Relaxed surfaces of PtSn9Cs4 (P4/nmm)

Miller indices refer to the conventional cell with roughly a = 11.2 Å, c = 9.8 Å. A slab's termination, or an adsorbate's site, needn't be the most stable one. Unless it was free, the lattice is the bulk crystal's, which may come from another functional.

A (110) slab (16 Cs, 4 Pt and 36 Sn atoms), relaxed in r2SCAN+rVV10 with the first 20 atoms held:
56
Lattice="9.8492 0 0 0 15.7242 0 0 0 28.8765" pbc="T T F"
Sn 6.143 1.787 12.294
Sn 3.706 6.075 12.294
Sn 3.706 9.649 12.294
Sn 6.143 13.937 12.294
Sn 8.648 0 12.744
Sn 1.201 7.862 12.744
Cs 2.209 2.317 12.824
Cs 7.641 5.545 12.824
Cs 7.641 10.179 12.824
Cs 2.209 13.407 12.824
Sn 1.201 0 16.133
Cs 7.641 2.317 16.052
Cs 2.209 5.545 16.052
Sn 8.648 7.862 16.133
Cs 2.209 10.179 16.052
Cs 7.641 13.407 16.052
Sn 3.706 1.787 16.583
Sn 6.143 6.075 16.583
Sn 6.143 9.649 16.583
Sn 3.706 13.937 16.583
Cs 2.255 2.531 8.296
Cs 7.595 5.332 8.296
Cs 7.595 10.393 8.296
Cs 2.255 13.194 8.296
Sn 8.847 0 8.366
Sn 1.002 7.862 8.366
Sn 6.219 1.595 8.489
Sn 3.63 6.267 8.489
Sn 3.63 9.457 8.489
Sn 6.219 14.129 8.489
Sn 4.406 0 10.465
Pt 7.115 0 10.495
Sn 8.605 2.255 10.534
Sn 1.244 5.607 10.534
Pt 2.734 7.862 10.495
Sn 5.443 7.862 10.465
Sn 1.244 10.118 10.534
Sn 8.605 13.469 10.534
Sn 1.244 2.255 18.343
Sn 8.605 5.607 18.343
Sn 8.605 10.118 18.343
Sn 1.244 13.469 18.343
Pt 2.734 0 18.381
Sn 5.443 0 18.411
Sn 4.406 7.862 18.411
Pt 7.115 7.862 18.381
Sn 3.63 1.595 20.388
Sn 6.219 6.267 20.388
Sn 6.219 9.457 20.388
Sn 3.63 14.129 20.388
Sn 1.002 0 20.51
Sn 8.847 7.862 20.51
Cs 7.595 2.531 20.58
Cs 2.255 5.332 20.58
Cs 2.255 10.393 20.58
Cs 7.595 13.194 20.58

A (211) slab (24 Cs, 6 Pt and 54 Sn atoms), relaxed in r2SCAN+rVV10 with the first 48 atoms held:
84
Lattice="14.8537 0 0 1.792 18.4674 0 0 0 32.5416" pbc="T T F"
Cs 5.337 8.278 12.343
Cs 10.647 4.866 12.629
Cs 11.207 14.403 12.857
Sn 14.178 2.774 13.032
Sn 4.26 12.174 13.158
Sn 15.097 14.843 13.189
Sn 2.169 1.544 13.289
Sn 3.307 15.124 13.401
Sn 10.492 10.474 13.693
Sn 10.215 18.291 13.808
Sn 1.692 4.448 14.294
Sn 1.415 12.265 14.41
Sn 8.6 7.615 14.701
Sn 7.946 2.727 14.814
Sn 11.664 7.896 14.914
Sn 7.647 10.564 14.945
Sn 10.791 1.498 15.071
Cs 15.553 8.336 15.245
Cs 16.113 17.873 15.474
Cs 6.57 14.461 15.759
Sn 7.847 18.335 15.823
Cs 5.337 5.53 15.988
Pt 9.855 9.526 16.143
Sn 10.014 12.239 16.208
Sn 10.215 16.387 16.334
Pt 8.582 0.632 16.399
Cs 13.1 4.628 16.554
Sn 12.383 10.29 16.719
Cs 13.66 14.165 16.782
Cs 4.117 10.753 17.068
Cs 2.884 1.822 17.296
Sn 7.647 8.66 17.47
Sn 6.774 2.262 17.628
Sn 12.583 18.061 17.597
Sn 10.492 7.431 17.728
Sn 9.837 2.543 17.84
Sn 3.961 16.36 18.132
Sn 1.892 5.71 18.247
Sn 10.014 10.335 18.733
Sn 9.738 18.152 18.849
Sn 2.069 13.501 19.14
Sn 1.415 8.614 19.253
Sn 5.133 13.783 19.353
Sn 15.97 16.451 19.384
Sn 4.26 7.384 19.51
Cs 9.023 14.223 19.684
Cs 7.79 5.292 19.913
Cs 13.1 1.88 20.198
Cs 3.446 17.362 8.373
Sn 1.999 4.557 9.154
Sn 2.049 12.26 9.361
Sn 14.924 2.131 9.966
Sn 15.944 15.055 10.201
Sn 3.161 1.948 10.368
Sn 4.211 14.14 10.631
Sn 14.18 4.952 10.753
Cs 6.95 2.265 11.015
Cs 13.421 8.822 11.169
Sn 14.373 12.588 11.192
Cs 13.988 18.212 11.634
Pt 1.513 3.638 11.706
Sn 1.951 6.326 11.75
Sn 1.871 10.528 11.96
Pt 2.044 13.228 11.96
Cs 6.307 17.174 12.344
Sn 4.065 4.16 12.387
Sn 14.373 5.998 20.155
Cs 13.922 11.452 20.198
Pt 3.332 15.398 20.582
Sn 3.505 18.097 20.582
Sn 1.633 3.832 20.792
Pt 2.071 6.52 20.835
Cs 6.241 10.414 20.907
Sn 5.856 16.038 21.35
Cs 5.017 1.336 21.372
Cs 11.487 7.893 21.526
Sn 4.257 5.206 21.789
Sn 16.019 14.486 21.91
Sn 15.277 8.21 22.173
Sn 4.286 13.57 22.341
Sn 3.514 8.027 22.575
Sn 3.327 16.366 23.18
Sn 1.585 5.601 23.387
Cs 1.93 11.263 24.169

A (001) slab (16 Cs, 4 Pt and 36 Sn atoms), relaxed in r2SCAN+rVV10 with the first 28 atoms held:
56
Lattice="11.1187 0 0 0 11.1187 0 0 0 33.6758" pbc="T T F"
Sn 2.78 2.78 12.462
Sn 8.339 5.812 13.132
Sn 5.812 8.339 13.132
Sn 10.866 8.339 13.132
Sn 8.339 10.866 13.132
Pt 8.339 8.339 14.091
Cs 6.057 2.78 14.629
Cs 10.621 2.78 14.629
Cs 2.78 6.057 14.629
Cs 2.78 10.621 14.629
Sn 6.758 6.758 15.637
Sn 9.92 6.758 15.637
Sn 6.758 9.92 15.637
Sn 9.92 9.92 15.637
Sn 1.198 1.198 18.039
Sn 4.361 1.198 18.039
Sn 1.198 4.361 18.039
Sn 4.361 4.361 18.039
Cs 8.339 0.497 19.047
Cs 8.339 5.062 19.047
Cs 0.497 8.339 19.047
Cs 5.062 8.339 19.047
Pt 2.78 2.78 19.585
Sn 2.78 0.253 20.544
Sn 0.253 2.78 20.544
Sn 5.306 2.78 20.544
Sn 2.78 5.306 20.544
Sn 8.339 8.339 21.214
Sn 1.189 1.189 8.168
Sn 4.371 1.189 8.168
Sn 1.189 4.371 8.168
Sn 4.371 4.371 8.168
Cs 8.339 0.641 9.311
Cs 8.339 4.919 9.311
Cs 0.641 8.339 9.311
Cs 4.919 8.339 9.311
Pt 2.78 2.78 9.699
Sn 2.78 0.279 10.709
Sn 0.279 2.78 10.709
Sn 5.281 2.78 10.709
Sn 2.78 5.281 10.709
Sn 8.339 8.339 11.357
Sn 2.78 2.78 22.319
Sn 8.339 5.838 22.966
Sn 5.838 8.339 22.966
Sn 10.84 8.339 22.966
Sn 8.339 10.84 22.966
Pt 8.339 8.339 23.977
Cs 6.2 2.78 24.365
Cs 10.478 2.78 24.365
Cs 2.78 6.2 24.365
Cs 2.78 10.478 24.365
Sn 6.748 6.748 25.508
Sn 9.93 6.748 25.508
Sn 6.748 9.93 25.508
Sn 9.93 9.93 25.508

A (101) slab (16 Cs, 4 Pt and 36 Sn atoms), relaxed in r2SCAN+rVV10 with the first 22 atoms held:
56
Lattice="11.1187 0 0 0 14.8537 0 0 0 31.5049" pbc="T T F"
Sn 8.339 10.793 12.811
Sn 0.253 6.908 12.997
Sn 5.306 6.908 12.997
Cs 8.339 4.206 13.39
Cs 2.78 11.969 13.769
Sn 6.758 13.162 14.059
Sn 9.92 13.162 14.059
Sn 2.78 8.08 14.32
Sn 2.78 5.016 14.673
Cs 0.497 1.753 15.563
Cs 5.062 1.753 15.563
Cs 6.057 9.516 15.942
Cs 10.621 9.516 15.942
Sn 8.339 6.253 16.832
Sn 8.339 3.19 17.185
Sn 1.198 12.961 17.446
Sn 4.361 12.961 17.446
Cs 8.339 14.154 17.736
Cs 2.78 7.063 18.115
Sn 5.812 4.362 18.508
Sn 10.866 4.362 18.508
Sn 2.78 0.476 18.694
Cs 0.431 9.972 8.606
Cs 5.128 9.972 8.606
Sn 8.339 14.616 9.441
Sn 8.339 11.548 9.796
Sn 1.205 6.368 10.054
Sn 4.355 6.368 10.054
Cs 2.78 0.946 10.345
Cs 8.339 7.527 10.685
Sn 5.801 12.795 11.102
Sn 10.877 12.795 11.102
Sn 2.78 8.776 11.367
Pt 8.339 13.316 11.852
Sn 6.76 0.695 11.97
Sn 9.918 0.695 11.97
Sn 1.171 4.063 12.195
Sn 4.389 4.063 12.195
Pt 2.78 6.26 12.269
Pt 8.339 5.009 19.236
Sn 6.73 7.207 19.31
Sn 9.948 7.207 19.31
Sn 1.201 10.575 19.535
Sn 4.358 10.575 19.535
Pt 2.78 12.808 19.653
Sn 8.339 2.494 20.138
Sn 0.242 13.328 20.403
Sn 5.317 13.328 20.403
Cs 2.78 3.743 20.82
Cs 8.339 10.324 21.16
Sn 6.764 4.902 21.451
Sn 9.914 4.902 21.451
Sn 2.78 14.575 21.709
Sn 2.78 11.507 22.064
Cs 5.991 1.298 22.899
Cs 10.687 1.298 22.899

A (102) slab (24 Cs, 6 Pt and 54 Sn atoms), relaxed in r2SCAN+rVV10 with the first 50 atoms held:
84
Lattice="11.1187 0 0 0 24.3209 0 0 0 32.6034" pbc="T T F"
Cs 0.497 7.425 12.693
Cs 5.062 7.425 12.693
Pt 8.339 19.573 12.665
Sn 2.78 10.804 12.834
Sn 8.339 16.874 12.811
Sn 1.198 3.38 13.383
Sn 4.361 3.38 13.383
Sn 2.78 13.83 13.427
Sn 6.758 21.644 13.437
Sn 9.92 21.644 13.437
Cs 8.339 4.428 14.02
Cs 2.78 17.704 14.081
Sn 1.198 0.488 14.663
Sn 4.361 0.488 14.663
Sn 8.339 8.302 14.674
Sn 6.758 18.753 14.718
Sn 9.92 18.753 14.718
Sn 2.78 5.258 15.29
Sn 8.339 11.328 15.267
Pt 2.78 2.559 15.436
Cs 6.057 14.707 15.408
Cs 10.621 14.707 15.408
Cs 8.339 0.255 15.868
Sn 0.253 2.948 16.313
Sn 5.306 2.948 16.313
Sn 5.812 9.018 16.29
Sn 10.866 9.018 16.29
Cs 2.78 11.711 16.735
Pt 8.339 9.406 17.167
Cs 0.497 21.579 17.195
Cs 5.062 21.579 17.195
Sn 2.78 0.638 17.337
Sn 8.339 6.708 17.313
Sn 2.78 3.664 17.929
Sn 6.758 11.478 17.94
Sn 9.92 11.478 17.94
Sn 1.198 17.534 17.885
Sn 4.361 17.534 17.885
Cs 8.339 18.583 18.523
Cs 2.78 7.538 18.584
Sn 6.758 8.586 19.221
Sn 9.92 8.586 19.221
Sn 1.198 14.642 19.166
Sn 4.361 14.642 19.166
Sn 8.339 22.457 19.177
Sn 8.339 1.162 19.769
Sn 2.78 19.413 19.793
Cs 6.057 4.541 19.911
Cs 10.621 4.541 19.911
Pt 2.78 16.714 19.939
Cs 0.433 17.35 8.545
Cs 5.127 17.35 8.545
Sn 1.186 13.464 8.843
Sn 4.374 13.464 8.843
Cs 8.339 14.44 9.848
Sn 1.188 10.578 10.134
Sn 4.372 10.578 10.134
Sn 8.339 18.503 10.166
Sn 8.339 21.529 10.746
Sn 2.78 15.336 10.81
Pt 2.78 12.657 10.885
Cs 8.339 10.564 11.462
Sn 0.293 13.028 11.848
Sn 5.266 13.028 11.848
Sn 5.802 19.279 11.786
Sn 10.876 19.279 11.786
Cs 2.78 22.404 11.946
Cs 8.339 13.883 20.657
Sn 0.242 17.008 20.817
Sn 5.317 17.008 20.817
Sn 5.852 23.259 20.756
Sn 10.826 23.259 20.756
Cs 2.78 1.402 21.141
Pt 8.339 23.63 21.719
Sn 8.339 20.951 21.793
Sn 2.78 14.757 21.857
Sn 2.78 17.784 22.437
Sn 6.747 1.388 22.469
Sn 9.931 1.388 22.469
Cs 2.78 21.847 22.756
Sn 6.745 22.823 23.76
Sn 9.933 22.823 23.76
Cs 5.992 18.937 24.059
Cs 10.686 18.937 24.059

A (102) slab (40 Cs, 10 Pt and 90 Sn atoms), relaxed in r2SCAN+rVV10 with the first 50 atoms held:
140
Lattice="11.1187 0 0 0 24.3209 0 0 0 41.6088" pbc="T T F"
Pt 8.339 9.406 17.167
Cs 0.497 21.579 17.195
Cs 5.062 21.579 17.195
Sn 2.78 0.638 17.337
Sn 8.339 6.708 17.313
Sn 2.78 3.664 17.929
Sn 6.758 11.478 17.94
Sn 9.92 11.478 17.94
Sn 1.198 17.534 17.885
Sn 4.361 17.534 17.885
Cs 8.339 18.583 18.523
Cs 2.78 7.538 18.584
Sn 6.758 8.586 19.221
Sn 9.92 8.586 19.221
Sn 1.198 14.642 19.166
Sn 4.361 14.642 19.166
Sn 8.339 22.457 19.177
Sn 8.339 1.162 19.769
Sn 2.78 19.413 19.793
Cs 6.057 4.541 19.911
Cs 10.621 4.541 19.911
Pt 2.78 16.714 19.939
Cs 8.339 14.41 20.371
Sn 0.253 17.103 20.816
Sn 5.306 17.103 20.816
Sn 5.812 23.173 20.793
Sn 10.866 23.173 20.793
Cs 2.78 1.545 21.238
Cs 0.497 11.413 21.698
Cs 5.062 11.413 21.698
Pt 8.339 23.561 21.67
Sn 2.78 14.792 21.839
Sn 8.339 20.862 21.816
Sn 6.758 1.312 22.443
Sn 9.92 1.312 22.443
Sn 1.198 7.368 22.388
Sn 4.361 7.368 22.388
Sn 2.78 17.819 22.432
Cs 8.339 8.417 23.025
Cs 2.78 21.692 23.086
Sn 1.198 4.476 23.669
Sn 4.361 4.476 23.669
Sn 8.339 12.291 23.68
Sn 6.758 22.741 23.723
Sn 9.92 22.741 23.723
Sn 2.78 9.247 24.296
Sn 8.339 15.317 24.272
Pt 2.78 6.548 24.441
Cs 6.057 18.696 24.413
Cs 10.621 18.696 24.413
Cs 0.442 17.196 8.597
Cs 5.118 17.196 8.597
Sn 1.175 13.317 8.98
Sn 4.385 13.317 8.98
Cs 8.339 14.343 10.102
Sn 1.203 10.42 10.237
Sn 4.356 10.42 10.237
Sn 8.339 18.355 10.207
Sn 8.339 21.41 10.617
Sn 2.78 15.184 10.908
Pt 2.78 12.505 11.009
Cs 8.339 10.364 11.389
Sn 5.801 19.3 11.742
Sn 10.877 19.3 11.742
Cs 2.78 22.5 11.918
Sn 0.292 12.78 12.01
Sn 5.267 12.78 12.01
Pt 8.339 19.556 12.634
Cs 0.605 7.35 12.854
Cs 4.954 7.35 12.854
Sn 2.78 10.664 12.978
Sn 8.339 16.881 12.962
Sn 1.205 3.351 13.349
Sn 4.355 3.351 13.349
Sn 6.768 21.689 13.327
Sn 9.91 21.689 13.327
Sn 2.78 13.684 13.532
Cs 2.78 17.712 14.033
Cs 8.339 4.263 14.217
Sn 1.171 0.491 14.701
Sn 4.388 0.491 14.701
Sn 8.339 8.278 14.68
Sn 6.747 18.831 14.71
Sn 9.931 18.831 14.71
Sn 2.78 5.244 15.323
Sn 8.339 11.321 15.259
Pt 2.78 2.56 15.424
Cs 6.035 14.717 15.44
Cs 10.643 14.717 15.44
Cs 8.339 0.202 15.79
Sn 0.268 2.989 16.315
Sn 5.292 2.989 16.315
Sn 5.812 9.033 16.289
Sn 10.866 9.033 16.289
Cs 2.78 11.688 16.842
Cs 8.339 4.267 24.767
Sn 0.253 6.921 25.32
Sn 5.307 6.921 25.32
Sn 5.827 12.965 25.294
Sn 10.851 12.965 25.294
Cs 2.78 15.753 25.818
Cs 0.476 1.238 26.169
Cs 5.084 1.238 26.169
Pt 8.339 13.395 26.184
Sn 8.339 10.711 26.285
Sn 2.78 4.633 26.35
Sn 2.78 7.676 26.929
Sn 6.73 15.464 26.908
Sn 9.948 15.464 26.908
Sn 1.187 21.445 26.899
Sn 4.372 21.445 26.899
Cs 2.78 11.691 27.392
Cs 8.339 22.563 27.576
Sn 8.339 2.271 28.076
Sn 6.764 12.604 28.259
Sn 9.914 12.604 28.259
Sn 1.209 18.587 28.282
Sn 4.351 18.587 28.282
Sn 8.339 5.29 28.631
Sn 2.78 23.394 28.647
Cs 6.165 8.604 28.755
Cs 10.513 8.604 28.755
Pt 2.78 20.72 28.975
Sn 5.851 3.174 29.599
Sn 10.827 3.174 29.599
Cs 8.339 17.776 29.691
Sn 0.242 20.975 29.867
Sn 5.317 20.975 29.867
Cs 2.78 5.59 30.22
Pt 8.339 3.45 30.6
Sn 8.339 0.77 30.701
Sn 2.78 18.865 30.991
Sn 6.763 5.534 31.372
Sn 9.915 5.534 31.372
Sn 2.78 21.92 31.402
Cs 2.78 1.612 31.507
Sn 6.734 2.638 32.629
Sn 9.944 2.638 32.629
Cs 6.001 23.079 33.011
Cs 10.677 23.079 33.011

A (103) slab (32 Cs, 8 Pt and 72 Sn atoms), relaxed in r2SCAN+rVV10 with the first 68 atoms held:
112
Lattice="11.1187 0 0 0 34.7798 0 0 0 32.6099" pbc="T T F"
Sn 1.198 9.61 12.395
Sn 4.361 9.61 12.395
Sn 8.339 26.098 12.679
Cs 2.78 31.135 12.753
Sn 2.78 23 12.896
Pt 8.339 28.793 12.884
Pt 2.78 11.565 13.429
Sn 8.339 17.358 13.417
Cs 8.339 9.223 13.559
Sn 2.78 14.26 13.634
Sn 6.758 30.748 13.918
Sn 9.92 30.748 13.918
Cs 2.78 26.757 14.046
Sn 0.253 11.836 14.349
Sn 5.306 11.836 14.349
Sn 8.339 20.282 14.396
Cs 0.497 6.081 14.487
Cs 5.062 6.081 14.487
Sn 1.198 1.98 14.648
Sn 4.361 1.98 14.648
Sn 6.758 27.714 14.813
Sn 9.92 27.714 14.813
Cs 6.057 23.614 14.974
Cs 10.621 23.614 14.974
Sn 2.78 9.413 15.065
Sn 5.812 17.858 15.112
Sn 10.866 17.858 15.112
Cs 8.339 2.938 15.415
Sn 1.198 33.727 15.543
Sn 4.361 33.727 15.543
Sn 8.339 15.435 15.828
Cs 2.78 20.471 15.902
Sn 2.78 12.337 16.044
Pt 8.339 18.13 16.032
Pt 2.78 0.901 16.578
Sn 8.339 6.694 16.566
Cs 8.339 33.34 16.708
Sn 2.78 3.596 16.782
Sn 6.758 20.084 17.066
Sn 9.92 20.084 17.066
Cs 2.78 16.093 17.195
Sn 0.253 1.173 17.498
Sn 5.306 1.173 17.498
Sn 8.339 9.618 17.545
Cs 0.497 30.197 17.636
Cs 5.062 30.197 17.636
Sn 1.198 26.096 17.796
Sn 4.361 26.096 17.796
Sn 6.758 17.051 17.962
Sn 9.92 17.051 17.962
Cs 6.057 12.951 18.123
Cs 10.621 12.951 18.123
Sn 2.78 33.529 18.214
Sn 5.812 7.195 18.261
Sn 10.866 7.195 18.261
Cs 8.339 27.054 18.564
Sn 1.198 23.063 18.692
Sn 4.361 23.063 18.692
Sn 8.339 4.771 18.976
Cs 2.78 9.808 19.051
Sn 2.78 1.673 19.193
Pt 8.339 7.466 19.181
Pt 2.78 25.017 19.726
Sn 8.339 30.81 19.714
Cs 8.339 22.676 19.857
Sn 2.78 27.712 19.931
Sn 6.758 9.421 20.215
Sn 9.92 9.421 20.215
Sn 1.181 23.192 8.321
Sn 4.378 23.192 8.321
Cs 0.417 27.083 8.49
Cs 5.142 27.083 8.49
Sn 1.196 20.164 9.235
Sn 4.363 20.164 9.235
Cs 8.339 24.019 9.468
Pt 2.78 22.141 10.242
Sn 8.339 28.052 10.263
Cs 8.339 19.936 10.495
Sn 2.78 24.812 10.483
Sn 8.339 30.984 11.239
Sn 0.291 22.34 11.254
Sn 5.269 22.34 11.254
Sn 1.196 12.647 11.484
Sn 4.363 12.647 11.484
Cs 0.616 16.76 11.483
Cs 4.944 16.76 11.483
Sn 2.78 20.07 11.962
Sn 5.816 28.567 11.975
Sn 10.862 28.567 11.975
Cs 8.339 13.509 12.456
Cs 2.78 5.522 20.154
Sn 0.256 25.244 20.635
Sn 5.303 25.244 20.635
Sn 8.339 33.741 20.648
Cs 6.175 2.271 21.127
Cs 10.503 2.271 21.127
Sn 6.755 6.384 21.126
Sn 9.923 6.384 21.126
Sn 2.78 22.827 21.371
Sn 5.85 31.471 21.356
Sn 10.828 31.471 21.356
Sn 8.339 28.999 22.127
Cs 2.78 33.875 22.114
Sn 2.78 25.759 22.347
Pt 8.339 31.669 22.368
Cs 2.78 29.791 23.142
Sn 6.755 33.647 23.375
Sn 9.923 33.647 23.375
Cs 5.977 26.728 24.12
Cs 10.701 26.728 24.12
Sn 6.74 30.619 24.289
Sn 9.938 30.619 24.289

A (111) slab (16 Cs, 4 Pt and 36 Sn atoms), relaxed in r2SCAN+rVV10 with the first 24 atoms held:
56
Lattice="14.8537 0 0 6.5309 13.3409 0 0 0 30.6659" pbc="T T F"
Sn 19.836 12.375 12.603
Sn 5.855 3.653 12.836
Sn 14.477 1.871 12.897
Sn 8.045 12.18 12.897
Pt 8.063 5.03 13.619
Sn 14.954 9.329 14.335
Sn 10.591 4.501 14.417
Sn 8.7 7.533 14.417
Sn 8.222 2.494 14.583
Sn 5.855 6.289 14.583
Cs 4.778 0.249 14.9
Cs 2.325 4.181 14.9
Cs 11.868 0.869 15.766
Cs 5.998 10.277 15.766
Sn 17.322 8.17 16.082
Sn 14.954 11.965 16.082
Sn 14.477 6.926 16.249
Sn 12.585 9.957 16.249
Sn 8.222 5.13 16.331
Pt 15.113 9.428 17.046
Sn 15.131 2.279 17.769
Sn 17.322 10.806 17.83
Sn 8.7 12.588 17.769
Sn 3.341 2.084 18.063
Sn 0.269 0.168 8.128
Cs 11.32 3.72 8.87
Cs 8.318 8.531 8.87
Sn 12.578 0.376 9.898
Sn 5.868 11.132 9.898
Sn 14.888 2.684 9.974
Sn 8.957 12.191 9.974
Pt 0.234 0.146 10.899
Sn 2.481 1.548 11.602
Sn 8.581 3.364 11.56
Sn 6.795 6.228 11.56
Sn 9.874 6.16 11.899
Cs 18.601 8.682 12.227
Cs 15.976 12.89 12.227
Cs 13.777 5.664 12.58
Cs 11.144 9.883 12.58
Cs 12.032 4.576 18.086
Cs 9.4 8.795 18.086
Cs 7.2 1.569 18.439
Cs 4.575 5.777 18.439
Sn 13.303 8.299 18.767
Sn 16.382 8.231 19.106
Sn 14.596 11.094 19.106
Sn 20.695 12.911 19.064
Pt 1.558 0.972 19.767
Sn 14.22 2.268 20.692
Sn 8.289 11.774 20.692
Sn 4.068 0.742 20.767
Sn 2.455 3.327 20.767
Cs 14.858 5.928 21.796
Cs 11.857 10.739 21.796
Sn 1.523 0.95 22.538

A (212) slab (24 Cs, 6 Pt and 54 Sn atoms), relaxed in r2SCAN+rVV10 with the first 50 atoms held:
84
Lattice="14.8537 0 0 6.5309 23.4277 0 0 0 31.0495" pbc="T T F"
Pt 1.533 4.502 12.698
Sn 7.946 1.264 12.83
Sn 2.169 7.127 12.812
Cs 9.415 22.05 12.768
Sn 14.178 5.969 13.299
Sn 8.423 11.84 13.256
Sn 13.305 21.877 13.291
Cs 14.321 10.129 13.394
Sn 4.06 4.201 13.607
Sn 16.368 21.766 13.625
Cs 11.868 18.256 13.799
Cs 19.631 19.319 13.752
Sn 6.055 9.946 13.943
Sn 15.131 15.809 13.925
Cs 10.647 4.019 14.157
Sn 1.692 2.307 14.294
Sn 10.791 8.178 14.252
Sn 18.194 15.698 14.26
Sn 7.946 7.021 14.739
Sn 17.023 12.884 14.721
Cs 7.231 15.525 14.783
Pt 8.582 9.645 14.852
Cs 13.1 0.224 15.188
Sn 10.791 11.18 15.247
Sn 1.692 5.309 15.289
Sn 14.178 13.521 15.802
Sn 8.423 19.392 15.76
Cs 5.337 1.049 15.861
Pt 16.386 15.056 16.197
Cs 2.884 9.176 16.267
Sn 7.946 11.817 16.329
Sn 17.023 17.68 16.311
Sn 6.774 9.003 16.79
Sn 14.178 16.523 16.798
Sn 8.423 22.394 16.755
Cs 14.321 20.682 16.893
Sn 9.837 8.892 17.124
Sn 18.914 14.755 17.106
Cs 5.337 5.382 17.298
Cs 13.1 6.445 17.251
Sn 8.6 2.935 17.424
Sn 6.055 20.5 17.442
Cs 10.647 14.572 17.656
Sn 11.664 2.824 17.759
Sn 16.545 12.861 17.793
Sn 10.791 18.732 17.751
Sn 10.492 0.01 18.22
Sn 7.946 17.574 18.238
Cs 15.553 2.651 18.282
Pt 8.582 20.199 18.351
Cs 4.651 2.015 8.434
Sn 15.101 21.777 8.671
Sn 8.31 1.255 9.775
Sn 12.551 22.499 10.339
Sn 15.062 5.155 10.397
Cs 4.93 8.416 10.536
Sn 3.301 5.045 10.721
Cs 16.588 17.255 10.662
Sn 17.274 21.013 10.804
Sn 14.122 19.975 10.989
Sn 1.911 2.31 11.162
Pt 15.073 22.489 11.349
Cs 7.31 4.758 11.5
Sn 10.794 0.601 11.642
Cs 4.85 12.937 12.033
Sn 8.459 8.853 12.256
Sn 14.1 2.977 12.378
Sn 10.869 21.724 18.671
Sn 16.51 15.848 18.794
Cs 5.265 11.764 19.016
Sn 7.644 0.672 19.408
Cs 17.659 19.943 19.55
Pt 9.895 2.212 19.701
Sn 8.204 22.391 19.888
Sn 10.847 4.726 20.061
Sn 7.694 3.688 20.245
Sn 6.814 19.656 20.329
Cs 8.38 7.446 20.387
Cs 5.184 16.285 20.513
Sn 12.418 2.202 20.71
Sn 9.907 19.546 20.652
Sn 10.128 0.018 21.274
Sn 9.867 2.924 22.378
Cs 20.318 22.686 22.615

A (112) slab (24 Cs, 6 Pt and 54 Sn atoms), relaxed in r2SCAN+rVV10 with the first 58 atoms held:
84
Lattice="15.7242 0 0 0 18.5542 0 0 0 33.4122" pbc="T T F"
Sn 1.787 15.676 12.448
Sn 13.937 15.676 12.448
Sn 6.075 1.444 12.617
Sn 9.649 1.444 12.617
Sn 0 18.128 12.998
Cs 2.317 11.696 13.174
Cs 13.407 11.696 13.174
Cs 2.317 2.688 13.604
Cs 13.407 2.688 13.604
Sn 5.626 9.198 13.551
Sn 10.099 9.198 13.551
Pt 7.862 0.439 14.378
Sn 7.862 3.155 14.501
Sn 6.075 16.969 14.514
Sn 9.649 16.969 14.514
Sn 7.862 7.302 14.738
Sn 6.075 12.041 14.725
Sn 9.649 12.041 14.725
Pt 7.862 10.018 14.86
Cs 2.317 7.768 15.634
Cs 13.407 7.768 15.634
Sn 5.626 1.259 15.688
Sn 10.099 1.259 15.688
Cs 2.317 17.315 16.064
Cs 13.407 17.315 16.064
Sn 0 10.883 16.241
Sn 0 4.43 16.537
Sn 6.075 9.013 16.622
Sn 9.649 9.013 16.622
Sn 1.787 13.335 16.79
Sn 13.937 13.335 16.79
Sn 7.862 17.918 16.875
Sn 7.862 11.465 17.171
Cs 5.545 5.033 17.348
Cs 10.179 5.033 17.348
Sn 2.236 2.535 17.724
Sn 13.488 2.535 17.724
Cs 5.545 14.579 17.778
Cs 10.179 14.579 17.778
Pt 0 12.33 18.552
Sn 1.787 10.307 18.687
Sn 13.937 10.307 18.687
Sn 0 15.046 18.674
Sn 0 0.639 18.911
Sn 1.787 5.378 18.899
Sn 13.937 5.378 18.899
Pt 0 3.355 19.034
Cs 5.545 1.106 19.808
Cs 10.179 1.106 19.808
Sn 2.236 13.15 19.861
Sn 13.488 13.15 19.861
Cs 5.545 10.652 20.238
Cs 10.179 10.652 20.238
Sn 7.862 4.22 20.414
Sn 1.787 2.35 20.795
Sn 13.937 2.35 20.795
Sn 6.075 6.672 20.964
Sn 9.649 6.672 20.964
Sn 0 17.565 8.068
Cs 5.038 18.552 9.197
Cs 10.686 18.552 9.197
Sn 2.253 15.857 9.428
Sn 13.471 15.857 9.428
Sn 1.533 0.337 10.422
Sn 14.191 0.337 10.422
Sn 0 13.944 10.538
Pt 0 16.672 10.691
Cs 5.432 14.375 11.646
Cs 10.292 14.375 11.646
Sn 7.862 17.537 12.051
Sn 7.862 11.09 12.348
Sn 0 11.258 21.064
Sn 0 4.811 21.361
Cs 2.43 7.973 21.766
Cs 13.294 7.973 21.766
Pt 7.862 5.676 22.721
Sn 7.862 8.404 22.875
Sn 6.329 3.457 22.99
Sn 9.395 3.457 22.99
Sn 5.609 6.491 23.984
Sn 10.116 6.491 23.984
Cs 2.824 3.796 24.215
Cs 12.9 3.796 24.215
Sn 7.862 4.783 25.344
